Relaxed surfaces of CuAl5S8 (F-43m)

Miller indices refer to the conventional cell with roughly a = 9.9 Å. A slab's termination, or an adsorbate's site, needn't be the most stable one. Unless it was free, the lattice is the bulk crystal's, which may come from another functional.

A (100) slab (30 Al, 6 Cu and 48 S atoms), relaxed in r2SCAN+rVV10 with the first 30 atoms held:
84
Lattice="7.0166 0 0 0 14.0331 0 0 0 29.0244" pbc="T T F"
Cu 3.508 3.508 12.031
Cu 3.508 10.525 12.031
S 0 1.639 13.19
S 0 5.378 13.19
S 0 8.655 13.19
S 0 12.394 13.19
Al 1.846 0 13.337
Al 5.171 0 13.337
S 3.508 1.662 13.337
S 3.508 5.354 13.337
Al 1.846 7.017 13.337
Al 5.171 7.017 13.337
S 3.508 8.679 13.337
S 3.508 12.371 13.337
Al 0 3.508 14.512
Al 0 10.525 14.512
S 1.846 0 15.688
S 5.171 0 15.688
Al 3.508 1.662 15.688
Al 3.508 5.354 15.688
S 1.846 7.017 15.688
S 5.171 7.017 15.688
Al 3.508 8.679 15.688
Al 3.508 12.371 15.688
S 1.87 3.508 15.834
S 5.147 3.508 15.834
S 1.87 10.525 15.834
S 5.147 10.525 15.834
Cu 0 0 16.993
Cu 0 7.017 16.993
Cu 0 0.001 7.889
S 3.508 1.941 8.127
S 3.508 5.152 8.091
S 3.508 8.882 8.089
S 3.508 12.093 8.125
S 0 2.064 8.19
S 0 11.97 8.186
S 0 5.15 8.312
S 0 8.885 8.307
Al 1.788 3.603 8.564
Al 5.228 3.603 8.564
Al 1.789 10.431 8.562
Al 5.227 10.431 8.562
Al 3.508 0 9.373
Al 3.508 7.017 9.431
Al 0 1.837 10.69
Al 0 5.217 10.66
Al 0 8.815 10.653
Al 0 12.197 10.683
S 1.633 -0.001 10.784
S 5.383 -0.001 10.784
S 1.641 3.51 10.817
S 5.375 3.51 10.817
S 1.657 7.018 10.84
S 5.359 7.018 10.84
S 1.641 10.523 10.814
S 5.376 10.523 10.814
S 0 1.869 18.21
S 3.508 1.858 18.195
S 0 5.147 18.21
S 3.508 5.157 18.196
S 0 8.883 18.209
S 3.508 8.882 18.225
S 0 12.167 18.209
S 3.508 12.169 18.225
Al 1.688 10.525 18.322
Al 5.328 10.525 18.322
Al 1.697 3.508 18.387
Al 5.319 3.508 18.387
Al 3.508 0.029 19.622
Al 3.508 6.987 19.621
Al 0 8.617 20.448
Al 0 12.433 20.449
Al 0 1.838 20.473
Al 0 5.178 20.472
S 1.631 3.508 20.753
S 5.385 3.508 20.753
S 1.466 10.525 20.778
S 5.551 10.525 20.778
S 1.608 0.032 20.921
S 5.408 0.032 20.921
S 1.608 6.985 20.92
S 5.408 6.985 20.92
Cu 3.508 10.525 21.151

A (100) slab (15 Al, 3 Cu and 24 S atoms), relaxed in r2SCAN+rVV10 with the first 14 atoms held:
42
Lattice="7.0166 0 0 0 7.0166 0 0 0 27.8656" pbc="T T F"
Cu 3.508 3.508 12.031
S 1.639 0 13.19
S 5.378 0 13.19
Al 0 1.846 13.337
S 1.662 3.508 13.337
S 5.354 3.508 13.337
Al 0 5.171 13.337
Al 3.508 0 14.512
S 0 1.846 15.688
Al 1.662 3.508 15.688
Al 5.354 3.508 15.688
S 0 5.171 15.688
S 3.508 1.87 15.834
S 3.508 5.147 15.834
Cu 0 0 7.881
S 1.885 3.508 8.069
S 5.132 3.508 8.069
S 2.043 0 8.212
S 4.973 0 8.212
Al 3.508 1.849 8.555
Al 3.508 5.168 8.555
Al 0 3.508 9.424
Al 1.832 0 10.771
Al 5.185 0 10.771
S 0 1.634 10.769
S 3.508 1.654 10.791
S 0 5.383 10.769
S 3.508 5.363 10.791
Cu 0 0 16.974
S 1.882 0 18.191
S 5.134 0 18.191
S 1.856 3.508 18.178
S 5.161 3.508 18.178
Al 3.508 1.705 18.456
Al 3.508 5.312 18.456
Al 0 3.508 19.651
Al 1.781 0 20.469
Al 5.236 0 20.469
S 3.508 1.617 20.763
S 3.508 5.4 20.763
S 0 1.584 20.88
S 0 5.432 20.88

A (110) slab (15 Al, 3 Cu and 24 S atoms), relaxed in r2SCAN+rVV10:
42
Lattice="7.0166 0 0 0 9.9229 0 0 0 24.8956" pbc="T T F"
S 0 6.033 7.014
S 0 1.563 7.191
Al 0 3.909 7.639
Al 0 7.431 8.787
S 1.849 8.821 8.827
S 5.168 8.821 8.827
Al 1.475 1.171 9.04
Al 5.542 1.171 9.04
S 1.749 3.538 9.006
S 5.268 3.538 9.006
Cu 3.508 4.722 9.412
S 3.508 1.157 10.503
Al 3.508 8.67 10.642
S 0 1.331 10.749
Al 0 3.685 10.678
S 0 6.119 10.782
S 3.508 6.342 10.8
Al 3.508 2.428 12.448
S 1.672 3.82 12.448
S 5.344 3.82 12.448
Al 1.809 6.346 12.448
Al 5.208 6.346 12.448
S 1.902 8.654 12.448
S 5.115 8.654 12.448
Cu 0 9.776 12.448
S 0 1.331 14.147
S 0 6.119 14.114
S 3.508 6.342 14.096
Al 0 3.685 14.217
Al 3.508 8.67 14.253
S 3.508 1.157 14.393
Cu 3.508 4.722 15.483
Al 1.475 1.171 15.856
Al 5.542 1.171 15.856
S 1.749 3.538 15.889
S 5.268 3.538 15.889
Al 0 7.431 16.109
S 1.849 8.821 16.068
S 5.168 8.821 16.068
Al 0 3.909 17.257
S 0 1.563 17.705
S 0 6.033 17.881

A (311) slab (20 Al, 4 Cu and 32 S atoms), relaxed in r2SCAN+rVV10 with the first 21 atoms held:
56
Lattice="7.0166 0 0 -3.5083 11.6356 0 0 0 26.1075" pbc="T T F"
S 1.639 1.621 11.425
S 5.378 1.621 11.425
S 3.508 7.515 11.479
S 0 7.474 11.622
Cu 3.508 5.289 11.873
Al -1.846 9.019 12.188
Al 1.846 9.019 12.188
Al 0 3.229 12.345
Al 3.508 1.058 12.621
S 3.508 10.522 12.897
S 0 10.439 13.02
S 1.662 4.732 13.054
S 5.354 4.732 13.054
Al 0 6.236 13.763
S -1.639 7.968 14.417
S 1.639 7.968 14.417
S 0 2.226 14.471
S 3.508 2.185 14.614
Cu 0 0 14.865
Al 1.662 3.73 15.18
Al 5.354 3.73 15.18
S 4.956 4.052 6.798
Al 3.952 5.429 8.147
S 3.35 1.25 8.198
S 2.102 6.938 8.238
S -1.639 7.186 8.417
S -0.055 1.273 8.547
Al 5.089 2.679 8.576
Al 1.808 2.523 9.286
Cu -0.036 10.989 9.292
Al 3.574 8.388 9.397
Al 0.221 6.402 9.526
S 3.554 4.079 9.909
S 0.095 4.196 9.973
S 1.831 9.986 9.99
S -1.932 10.094 10.042
Al 6.897 0.018 10.569
Al -0.008 9.507 15.264
Al 3.497 7.535 15.692
S 0.003 5.255 15.935
S 1.648 11.114 15.962
S -1.606 11.183 15.965
S 3.478 5.236 16.109
Al 3.597 1.053 16.837
Al -0.111 1.219 17.165
S 1.792 2.595 17.389
S 5.216 2.665 17.38
S -0.007 8.607 17.499
S 3.533 8.558 17.693
Cu 0.442 6.41 17.803
Al 2.252 4.74 17.999
Al 1.743 10.14 18.033
Al -1.742 10.188 18.011
S 0.011 11.494 18.91
S 3.505 11.466 18.947
S 1.611 5.898 19.612

A (531) slab (35 Al, 7 Cu and 56 S atoms), relaxed in r2SCAN+rVV10 with the first 43 atoms held:
98
Lattice="12.153 0 0 -2.0255 11.983 0 0 0 27.7799" pbc="T T F"
Al 10.128 9.929 11.374
S 2.972 11.733 11.487
S 10.021 5.802 11.617
S 9.048 11.936 11.598
S 4.051 5.753 11.708
Al 2.985 3.532 11.926
Al 9.062 3.694 12.014
Al 2.026 9.533 12.102
S 2.026 1.423 12.324
S 8.235 1.392 12.381
S 7.142 7.262 12.411
S 1.066 7.424 12.499
Cu 6.077 9.244 12.632
Al 6.183 5.154 12.809
Al 6.077 1.027 13.051
S 11.074 2.831 13.164
S 4.997 3.034 13.275
S 3.945 8.884 13.294
S 10.128 8.834 13.385
Al 9.062 6.614 13.603
Al 2.985 6.775 13.691
Al 10.128 0.631 13.779
S 8.102 4.505 14.001
S 2.159 4.473 14.058
S 1.066 10.344 14.089
S 7.142 10.505 14.177
Cu 2.026 0.342 14.309
Al 0.106 8.235 14.486
Al 0 4.108 14.729
S 4.997 5.913 14.842
S 11.074 6.115 14.952
S 10.021 11.965 14.971
S 4.051 11.915 15.062
Al 2.985 9.695 15.281
Al 9.062 9.856 15.369
Al 4.051 3.712 15.456
S 2.026 7.586 15.678
S 8.235 7.555 15.736
S 9.168 1.442 15.766
S 3.091 1.603 15.854
Cu 8.102 3.424 15.987
Al 6.183 11.316 16.163
Al 6.077 7.19 16.406
S 5.981 9.565 6.923
Al 6.188 11.599 7.527
S 3.103 5.5 8.014
S 8.202 11.918 8.227
S 6.462 0.613 8.425
S 1.666 1.474 8.44
Cu 11.699 1.59 8.815
Al 2.501 3.59 8.921
Al 7.059 9.096 8.857
S 6.334 6.955 8.965
Al 4.095 6.743 9.6
Cu 6.402 2.506 9.673
S 9.138 8.577 9.684
S 3.026 8.816 9.751
Al 4.161 10.737 9.817
S 10.105 2.694 9.994
S 4.16 2.575 10.059
Al 9.285 0.546 10.32
Al 2.81 0.612 10.374
Al 8.064 6.573 10.496
S 0.103 10.361 10.581
S 6.22 10.376 10.607
S 1.08 4.133 10.65
S 7.228 4.294 10.734
Al 0.024 2.15 11.281
Cu 0.029 5.926 11.33
S -1.071 9.003 16.49
S 5.028 9.173 16.521
S 5.973 2.983 16.552
S 0.007 3.051 16.769
Al 11.148 0.771 17.106
Al 10.07 6.937 17.106
Al 4.989 0.794 17.253
Cu 1.819 6.197 17.324
S 9.105 4.79 17.372
S 2.097 10.601 17.415
S 8.109 10.689 17.353
S 3.072 4.441 17.551
Al 2.206 2.205 17.801
S 7.076 0.176 18.196
Al -0.003 10.277 18.229
S -0.136 6.08 18.288
S 0.948 0.354 18.425
S 5.956 6.134 18.426
Al 5.189 3.873 18.499
Al 8.068 2.105 18.61
Al 10.814 4.121 18.691
S 8.892 7.768 18.974
S 10.239 1.92 19.121
S 4.067 1.87 19.151
Al 8.108 5.586 19.282
Al 10.881 7.276 19.895
S 7.017 3.563 19.966
S -0.097 9.136 20.16
S 10.06 5.218 20.692

A (531) slab (50 Al, 10 Cu and 80 S atoms), relaxed in r2SCAN+rVV10 with the first 42 atoms held:
140
Lattice="12.153 0 0 -2.0255 11.983 0 0 0 32.8117" pbc="T T F"
S 8.102 4.505 14.001
S 2.159 4.473 14.058
S 1.066 10.344 14.089
S 7.142 10.505 14.177
Cu 2.026 0.342 14.309
Al 0.106 8.235 14.486
Al 0 4.108 14.729
S 4.997 5.913 14.842
S 11.074 6.115 14.952
S 10.021 11.965 14.971
S 4.051 11.915 15.062
Al 2.985 9.695 15.281
Al 9.062 9.856 15.369
Al 4.051 3.712 15.456
S 2.026 7.586 15.678
S 8.235 7.555 15.736
S 9.168 1.442 15.766
S 3.091 1.603 15.854
Cu 8.102 3.424 15.987
Al 6.183 11.316 16.163
Al 6.077 7.19 16.406
S -1.079 8.994 16.519
S 5.97 3.063 16.648
S 4.997 9.197 16.629
S 0 3.014 16.74
Al 11.087 0.793 16.958
Al 5.011 0.955 17.046
Al 10.128 6.794 17.134
S 3.091 4.523 17.443
S 2.159 10.636 17.413
S 8.102 10.667 17.355
S 9.168 4.685 17.531
Cu 2.026 6.505 17.664
Al 2.132 2.415 17.841
Al 0 10.271 18.083
S 7.023 0.092 18.196
S 0.946 0.295 18.307
S -0.106 6.145 18.326
S 6.077 6.095 18.417
Al 5.011 3.875 18.635
Al 11.087 4.036 18.723
Al 4.051 9.875 18.811
S 5.989 9.586 6.917
Al 6.195 11.609 7.567
S 3.072 5.511 8.022
S 8.232 11.889 8.241
S 6.449 0.619 8.428
S 1.68 1.505 8.435
Cu 11.713 1.576 8.802
Al 7.05 9.081 8.84
Al 2.478 3.619 8.968
S 6.321 6.944 8.964
Al 4.086 6.745 9.591
S 9.13 8.538 9.647
Cu 6.373 2.507 9.683
S 3.047 8.83 9.735
Al 4.158 10.768 9.839
S 10.127 2.652 10.028
S 4.143 2.607 10.104
Al 9.413 0.463 10.373
Al 2.786 0.673 10.382
Al 8.003 6.57 10.535
S 0.144 10.37 10.511
S 6.232 10.363 10.605
S 1.081 4.166 10.705
S 7.208 4.281 10.754
Al -0.029 2.214 11.312
Cu -0.019 5.972 11.304
Al 10.21 9.842 11.265
S 9.971 5.794 11.541
S 2.903 11.747 11.488
S 9.193 11.886 11.646
S 4.07 5.734 11.695
Al 3.032 3.561 12.018
Al 9.053 3.684 12.032
Al 1.944 9.555 12.024
S 8.218 1.346 12.316
S 1.938 1.476 12.322
S 7.103 7.269 12.474
S 1.085 7.444 12.454
Cu 6.054 9.275 12.646
Al 6.166 5.127 12.831
Al 6.091 1.007 13.104
S 11.006 2.848 13.224
S 3.909 8.922 13.22
S 5.017 3.014 13.299
S 10.141 8.819 13.312
Al 9.074 6.628 13.656
Al 3.018 6.803 13.717
Al 10.122 0.604 13.859
S 4.043 1.745 19.004
S 10.238 1.727 19.064
S 9.195 7.603 19.096
S 3.09 7.794 19.206
Cu 8.079 9.542 19.322
Al 8.184 5.545 19.544
Al 8.095 1.357 19.833
S 0.919 3.147 19.86
S 7.012 3.377 19.926
S 5.964 9.264 20.014
S 0.022 9.183 20.056
Al -0.057 0.983 20.507
Al -1.025 7.015 20.457
Al 4.965 7.194 20.501
S 4.117 4.843 20.662
S 10.124 4.872 20.678
S 3.134 10.669 20.802
S 9.249 10.805 20.788
Cu 4.021 0.572 20.983
Al 2.11 8.531 21.329
Al 1.952 4.494 21.479
S 6.995 6.279 21.522
S 1.902 0.254 21.572
S 0.946 6.465 21.678
S 8.134 0.305 21.833
Al 5.958 4.185 22.05
Al 5.067 10.039 22.15
Al -1.068 10.061 22.243
Cu 9.891 3.451 22.298
S 5.018 2.025 22.352
S 10.189 7.888 22.482
S 4.057 7.963 22.478
S 11.146 1.691 22.572
Al 8.313 11.406 22.748
S 0.986 9.446 23.25
S 7.923 3.353 23.255
Al 8.068 7.533 23.257
S 7.035 9.6 23.438
Al 1.12 1.128 23.525
S 1.865 3.398 23.465
Al 1.995 11.403 23.537
Al 6.739 1.399 23.703
S 4.801 5.011 23.935
S 10.139 11.106 24.148
S 4.145 11.184 24.148
Al 4.035 2.835 24.275
Al 6.794 4.54 24.866
S 2.962 0.82 24.965
S 7.961 6.394 25.181
S 5.986 2.496 25.691

A (210) slab (25 Al, 5 Cu and 40 S atoms), relaxed in r2SCAN+rVV10 with the first 29 atoms held:
70
Lattice="9.9229 0 0 -4.9615 11.0941 0 0 0 26.5625" pbc="T T F"
Al 2.481 1.109 11.062
S -1.159 4.956 11.508
S 1.305 10.627 11.588
Al 3.656 10.627 11.588
Al 1.305 5.021 11.704
S 3.656 5.021 11.704
S -3.803 10.43 11.654
Cu 0 8.875 12.172
Al 6.267 1.635 12.639
S 8.618 1.635 12.639
S 6.12 7.321 12.69
S 3.803 1.701 12.836
S 1.305 7.124 12.756
Al 3.656 7.124 12.756
Al -2.481 5.547 13.281
S 3.803 9.394 13.726
S 1.305 3.97 13.807
Al 3.656 3.97 13.807
S 6.12 3.774 13.872
Al -3.656 9.459 13.923
S -1.305 9.459 13.923
Cu 0 2.219 14.391
S 6.12 0.664 14.909
Al 1.305 6.073 14.858
S 3.656 6.073 14.858
S 1.305 0.468 14.974
Al 3.656 0.468 14.974
S -1.159 6.138 15.055
Al 2.481 9.985 15.5
S 3.922 7.209 7.001
S -1.507 7.267 7.192
Al 6.067 7.362 7.583
S 1.144 9.622 8.095
S -3.454 9.488 8.196
Cu 4.972 10.892 8.398
Al -1.13 9.373 8.479
Al 2.513 7.77 8.676
S 3.795 0.592 9.181
S 8.41 0.834 9.317
S 1.135 6.04 9.351
S 6.408 6.146 9.45
Al -1.133 6.448 9.379
Al 6.081 0.439 9.546
S 1.152 2.869 10.414
Cu 5.252 4.533 10.351
S 6.337 2.665 10.452
Al -3.671 8.323 10.486
S -1.333 8.385 10.515
S 3.827 8.407 10.544
Al -1.172 2.693 10.7
S 3.792 2.731 15.945
Al -1.161 8.523 15.943
S 8.556 2.68 16.026
S 1.162 8.206 16.102
S -3.545 8.416 16.125
Al 6.215 2.703 16.155
Cu 5.302 6.523 16.207
Al -3.705 10.672 17.039
S 6.417 4.908 17.174
S 1.096 5.018 17.213
S -1.352 10.49 17.152
Al -1.156 4.545 17.263
S 3.845 10.442 17.32
Al 2.471 3.259 17.891
Al 8.612 1.607 18.048
S 6.252 1.418 18.138
S 1.062 1.455 18.434
Al 6.016 3.494 18.943
S -1.579 3.608 19.403
S 3.89 3.839 19.526

A (310) slab (35 Al, 7 Cu and 56 S atoms), relaxed in r2SCAN+rVV10 with the first 42 atoms held:
98
Lattice="9.9229 0 0 0 15.6895 0 0 0 26.898" pbc="T T F"
S 6.267 3.056 11.137
Al 8.618 3.056 11.137
S 6.12 10.879 11.147
S 8.764 5.44 11.777
Al 1.305 13.295 11.798
S 3.656 13.295 11.798
Al 2.481 1.569 11.88
Cu 0 9.414 11.88
Al 1.305 5.532 11.962
S 3.656 5.532 11.962
S 8.764 13.388 11.983
S 6.267 0.082 12.623
Al 8.618 0.082 12.623
S 6.12 7.948 12.613
S 1.305 7.763 12.706
Al 3.656 7.763 12.706
S 1.159 15.586 12.716
S 3.803 10.147 13.346
Al 6.267 2.312 13.367
S 8.618 2.312 13.367
Al 7.442 6.276 13.449
Cu 4.961 14.121 13.449
Al 6.267 10.239 13.531
S 8.618 10.239 13.531
S 3.803 2.405 13.552
S 1.305 4.789 14.192
Al 3.656 4.789 14.192
S 1.159 12.655 14.182
S 6.12 4.604 14.285
S 6.267 12.469 14.275
Al 8.618 12.469 14.275
Al 1.305 7.019 14.936
S 3.656 7.019 14.936
S 8.764 14.853 14.915
Cu 0 3.138 15.018
Al 2.481 10.983 15.018
S 8.764 7.112 15.121
Al 1.305 14.946 15.1
S 3.656 14.946 15.1
S 6.12 1.672 15.751
S 6.267 9.496 15.761
Al 8.618 9.496 15.761
S 3.897 7.083 6.99
S 8.359 7.325 7.136
Al 6.018 7.403 7.55
S 1.142 9.619 7.765
S 6.336 9.588 8.009
Cu 4.781 10.999 8.133
S 3.291 12.456 8.149
Al 8.75 9.466 8.161
S 8.792 11.826 8.492
Al 2.481 7.863 8.563
Al 1.187 11.737 8.879
S 1.119 6.219 9.448
Al 8.795 6.673 9.433
S 6.097 14.246 9.374
S 6.433 6.333 9.506
S 1.271 14.076 9.587
Cu 9.7 15.541 9.646
S 8.223 1.305 9.678
Al 3.716 14.158 9.695
S 3.783 0.784 10.051
Al 7.446 12.612 10.222
Al 6.25 8.63 10.297
S 3.819 8.733 10.34
S 8.586 8.734 10.307
Al 6.084 0.726 10.459
Cu 5.269 4.925 10.674
S 1.103 3.199 10.99
S 1.372 11.052 11.046
Al 3.688 11.019 11.216
S 1.342 1.503 15.731
S 1.13 9.31 15.846
Al 3.69 1.472 16
Cu 5.301 7.596 16.233
Al 6.173 11.897 16.443
S 3.798 3.868 16.504
S 8.559 3.813 16.577
S 8.508 11.651 16.625
Al 6.221 3.855 16.695
Al 7.42 15.622 16.729
S 3.814 11.782 16.751
Al 3.63 14.177 17.208
S 6.45 6.195 17.439
S 1.098 6.304 17.44
S 1.293 14.166 17.35
S 6.044 13.974 17.547
Al 8.792 5.8 17.601
Al 1.247 0.79 17.902
S 3.582 0.64 18.187
S 8.808 0.681 18.371
Al 2.462 4.63 18.352
Al 8.623 3.01 18.728
S 6.249 2.848 18.832
S 1.071 2.893 19.062
Al 6.011 5.006 19.364
S 8.349 5.158 19.824
S 3.888 5.443 19.887

A (311) slab (20 Al, 4 Cu and 32 S atoms), relaxed in r2SCAN+rVV10 with the first 23 atoms held:
56
Lattice="7.0166 0 0 -3.5083 11.6356 0 0 0 27.254" pbc="T T F"
S 1.846 5.79 11.243
S 5.171 5.79 11.243
S 3.508 11.496 11.208
Al 3.508 7.294 11.951
S -1.87 9.026 12.606
S 1.87 9.026 12.606
S 3.508 3.284 12.66
S 0 3.243 12.803
Cu 3.508 1.058 13.054
Al 1.846 4.788 13.369
Al 5.171 4.788 13.369
Al 3.508 10.633 13.526
Al 0 8.462 13.802
S 3.508 6.291 14.078
S 1.662 0.501 14.234
S 5.354 0.501 14.234
S 0 6.208 14.2
Al 0 2.005 14.943
S 1.639 3.737 15.598
S 5.378 3.737 15.598
S 3.508 9.631 15.652
S 0 9.59 15.795
Cu 3.508 7.404 16.046
S -1.674 11.538 7.709
S 1.674 11.538 7.709
Al 0 10.201 7.91
Cu 3.508 10.824 8.806
Al 3.508 1.161 9.112
S 0 8.595 9.418
S 1.87 2.785 9.506
S 5.147 2.785 9.506
S 3.508 8.605 9.668
Cu 0 6.579 10.399
Al -1.737 9.94 10.53
Al 1.737 9.94 10.53
Al 3.508 4.126 10.623
Al 0 2.197 10.801
S 0 11.49 10.988
Al -1.816 11.157 16.534
Al 1.816 11.157 16.534
Al 0 5.198 16.641
Al 3.508 3.109 16.9
S 0 1.024 17.073
S -1.615 6.854 17.126
S 1.615 6.854 17.126
S 3.508 0.905 17.206
Al 0 8.41 18.113
S -1.694 9.979 18.619
S 1.694 9.979 18.619
S 0 4.241 18.728
Al 3.508 8.708 18.673
S 3.508 4.237 18.834
Al -1.71 5.826 19.178
Al 1.71 5.826 19.178
S 0 7.172 20.117
S 3.508 7.062 20.183
